Relaxed structures: ZnSe/MgS0.75Te0.25 on GaAs(110)

Each layer is strained to the substrate's lattice, and an alloy is one quasirandom cell.

A superlattice of the two layers (Mg32S24Se32Te8Zn32), relaxed in r2SCAN:
128
Lattice="7.9917 0 0 0 11.302 0 0 0 33.0499" pbc="T T T"
Zn 0.01 0.122 0.984
Se 1.958 4.231 1.012
Se 5.988 4.267 1.106
Zn 3.958 5.647 1.066
Zn 7.987 5.684 1.111
Se 1.952 9.961 1.111
Se 6.01 9.987 1.06
Zn 3.965 0.001 1.184
Se 7.962 1.476 3.031
Se 3.974 7.105 3.039
Zn 5.979 8.525 3.026
Se 3.968 1.484 3.107
Zn 1.962 2.882 3.058
Zn 5.969 2.885 3.111
Se 7.964 7.103 3.085
Zn 1.963 8.503 3.069
Zn 7.961 0.044 5.025
Se 5.963 9.929 5.05
Zn 3.965 0.046 5.081
Se 1.972 4.295 5.064
Se 5.961 4.3 5.097
Zn 3.965 5.718 5.064
Zn 7.961 5.701 5.086
Se 1.97 9.932 5.066
Se 7.971 1.459 7.04
Se 3.974 1.462 7.078
Zn 1.975 2.88 7.071
Zn 5.972 2.875 7.083
Se 3.973 7.123 7.07
Se 7.97 7.12 7.079
Zn 1.973 8.535 7.078
Zn 5.973 8.536 7.071
Zn 7.989 0.058 9.05
Zn 3.992 0.051 9.074
Se 1.994 4.287 9.081
Se 5.991 4.293 9.077
Zn 3.991 5.707 9.067
Zn 7.991 5.705 9.075
Se 1.994 9.944 9.079
Se 5.992 9.943 9.08
Se 0.017 1.464 11.06
Se 4.012 1.469 11.064
Zn 2.014 2.882 11.094
Zn 6.013 2.878 11.073
Se 0.018 7.124 11.067
Se 4.012 7.124 11.066
Zn 2.015 8.538 11.087
Zn 6.013 8.537 11.094
Zn 4.025 0.058 13.05
Zn 0.029 0.066 13.064
Se 2.026 4.288 13.103
Se 6.024 4.296 13.064
Zn 0.032 5.708 13.051
Zn 4.025 5.709 13.055
Se 2.024 9.945 13.089
Se 6.022 9.942 13.105
Se 4.027 1.476 15.041
Se 0.027 1.465 15.076
Zn 2.026 2.891 15.13
Zn 6.026 2.898 15.067
Se 0.023 7.105 15.053
Se 4.027 7.106 15.061
Zn 2.024 8.511 15.083
Zn 6.025 8.532 15.124
S 6.008 4.175 17.028
S 2.017 9.786 17.043
Mg 4.005 11.168 17.018
S 2.022 4.161 17.112
Mg 0.024 5.565 17.094
Mg 4.009 5.587 17.122
S 6.014 9.791 17.102
Mg 0.033 11.171 17.085
Mg 6.017 2.561 18.856
S 3.972 1.266 18.995
S 0.039 7.035 19.046
S 0.055 1.258 19.082
Mg 2.009 2.713 19.098
S 3.982 7.048 19.096
Mg 1.996 8.468 19.104
Mg 6.021 8.411 19.152
Mg 0.16 5.657 21.022
Mg 4.01 11.182 20.978
Te 6.017 4.027 21.133
Mg 3.844 5.619 21.056
S 1.96 9.881 21.119
S 6.048 9.875 21.134
Mg 0.002 0.057 21.216
S 1.982 4.07 21.152
Mg 2.018 8.834 23.342
Te 3.954 1.213 23.365
S 0.047 1.268 23.408
Mg 1.852 2.938 23.36
Te 0.018 7.017 23.374
Te 3.996 7.01 23.389
Mg 5.993 8.818 23.353
Mg 6.146 2.776 23.549
Mg 0.033 11.277 25.523
S 1.975 4.1 25.556
S 6.012 4.116 25.578
S 1.958 9.819 25.578
S 6.041 9.85 25.588
Mg 0.008 5.533 25.675
Mg 3.983 5.5 25.669
Mg 3.978 11.112 25.686
Mg 6.001 2.57 27.447
S 0.037 1.273 27.584
S 3.951 1.295 27.58
Mg 1.979 2.726 27.586
S 0.015 7.022 27.596
S 3.972 7.039 27.59
Mg 6.015 8.42 27.6
Mg 1.969 8.452 27.592
Mg 3.987 11.186 29.545
S 1.972 4.093 29.632
Mg 3.839 5.639 29.582
Mg 0.143 5.673 29.593
S 1.944 9.875 29.611
S 6.027 9.878 29.597
Mg 7.979 0.046 29.715
Te 6.006 4.038 29.716
Mg 1.829 2.933 31.816
Mg 5.973 8.837 31.811
Mg 2 8.875 31.846
Te 3.935 1.225 31.936
S 0.041 1.251 31.93
Te 3.971 7.041 31.915
Te 0.005 7.057 31.942
Mg 6.146 2.75 32.117
